Relaxed surfaces of TiCrC2 (R-3m)

Miller indices refer to the conventional cell with roughly a = 3.0 Å, c = 14.5 Å. A slab's termination, or an adsorbate's site, needn't be the most stable one. Unless it was free, the lattice is the bulk crystal's, which may come from another functional.

A (10-14) slab with N added as an adsorbate (16 C, 8 Cr, 1 N and 8 Ti atoms), relaxed in RPBE with the first 16 atoms held:
33
Lattice="-6.0207 0 0 -3.0104 -5.9601 0 0 0 21.1259" pbc="T T F"
C -6.021 -2.948 6.107
C -3.01 -2.948 6.107
C -6.021 -0.11 6.135
C -3.01 -0.11 6.135
Ti -7.526 -4.511 6.195
Ti -4.516 -4.511 6.195
Cr -4.516 -1.511 6.365
Cr -1.505 -1.511 6.365
C -4.516 -1.494 8.204
C -1.505 -1.494 8.204
Cr -6.021 -5.954 8.316
Cr -3.01 -5.954 8.316
C -7.526 -4.575 8.264
C -4.516 -4.575 8.264
Ti -6.021 -3.077 8.302
Ti -3.01 -3.077 8.302
Cr -4.516 -4.606 10.302
Cr -7.526 -4.533 10.319
Ti -4.516 -1.465 10.32
Ti -1.505 -1.476 10.29
C -6.026 -5.941 10.361
C -3.006 -5.941 10.361
C -6.021 -3.057 10.413
C -3.01 -3.057 10.413
Cr -5.929 -3.088 12.249
Cr -3.102 -3.088 12.249
C -4.516 -4.41 12.43
Ti -8.981 -5.956 12.461
Ti -6.071 -5.956 12.461
C -7.526 -4.449 12.507
C -4.516 -1.613 12.542
C -1.505 -1.726 12.887
N -1.505 -0.805 13.757

A (10-14) slab with N added as an adsorbate (16 C, 8 Cr, 1 N and 8 Ti atoms), relaxed in RPBE with the first 16 atoms held:
33
Lattice="-6.0207 0 0 -3.0104 -5.9601 0 0 0 21.1259" pbc="T T F"
C -6.021 -2.948 6.107
C -3.01 -2.948 6.107
C -6.021 -0.11 6.135
C -3.01 -0.11 6.135
Ti -7.526 -4.511 6.195
Ti -4.516 -4.511 6.195
Cr -4.516 -1.511 6.365
Cr -1.505 -1.511 6.365
C -4.516 -1.494 8.204
C -1.505 -1.494 8.204
Cr -6.021 -5.954 8.316
Cr -3.01 -5.954 8.316
C -7.526 -4.575 8.264
C -4.516 -4.575 8.264
Ti -6.021 -3.077 8.302
Ti -3.01 -3.077 8.302
Cr -7.576 -4.565 10.183
Cr -4.419 -4.592 10.344
Ti -4.519 -1.458 10.311
Ti -1.5 -1.537 10.337
C -6.02 -5.923 10.374
C -6.041 -3.125 10.442
C -3.017 -3.061 10.424
C -6.008 -0.01 10.392
Cr -5.906 -3.067 12.296
Cr -3.192 -2.945 12.269
Ti -2.922 -0.087 12.447
C -4.431 -4.475 12.523
C -4.502 -1.644 12.485
Ti -6.071 -0.172 12.505
C -1.53 -1.644 12.555
C -7.115 -4.253 13.309
N -7.677 -5.145 13.924

A (10-14) slab (16 C, 8 Cr and 8 Ti atoms), relaxed in RPBE with the first 16 atoms held:
32
Lattice="-6.0207 0 0 -3.0104 -5.9601 0 0 0 21.1259" pbc="T T F"
C -6.021 -2.948 6.107
C -3.01 -2.948 6.107
C -6.021 -0.11 6.135
C -3.01 -0.11 6.135
Ti -7.526 -4.511 6.195
Ti -4.516 -4.511 6.195
Cr -4.516 -1.511 6.365
Cr -1.505 -1.511 6.365
C -4.516 -1.494 8.204
C -1.505 -1.494 8.204
Cr -6.021 -5.954 8.316
Cr -3.01 -5.954 8.316
C -7.526 -4.575 8.264
C -4.516 -4.575 8.264
Ti -6.021 -3.077 8.302
Ti -3.01 -3.077 8.302
Cr -7.526 -4.571 10.309
Cr -4.516 -4.571 10.31
Ti -4.516 -1.488 10.324
Ti -1.505 -1.488 10.324
C -6.021 -5.948 10.361
C -3.01 -5.948 10.361
C -6.022 -3.07 10.422
C -3.009 -3.07 10.422
Cr -6.023 -3.051 12.26
Cr -3.008 -3.051 12.26
Ti -6.021 -0.054 12.428
Ti -3.01 -0.054 12.428
C -7.526 -4.453 12.488
C -4.516 -4.455 12.487
C -4.516 -1.616 12.52
C -1.505 -1.617 12.519
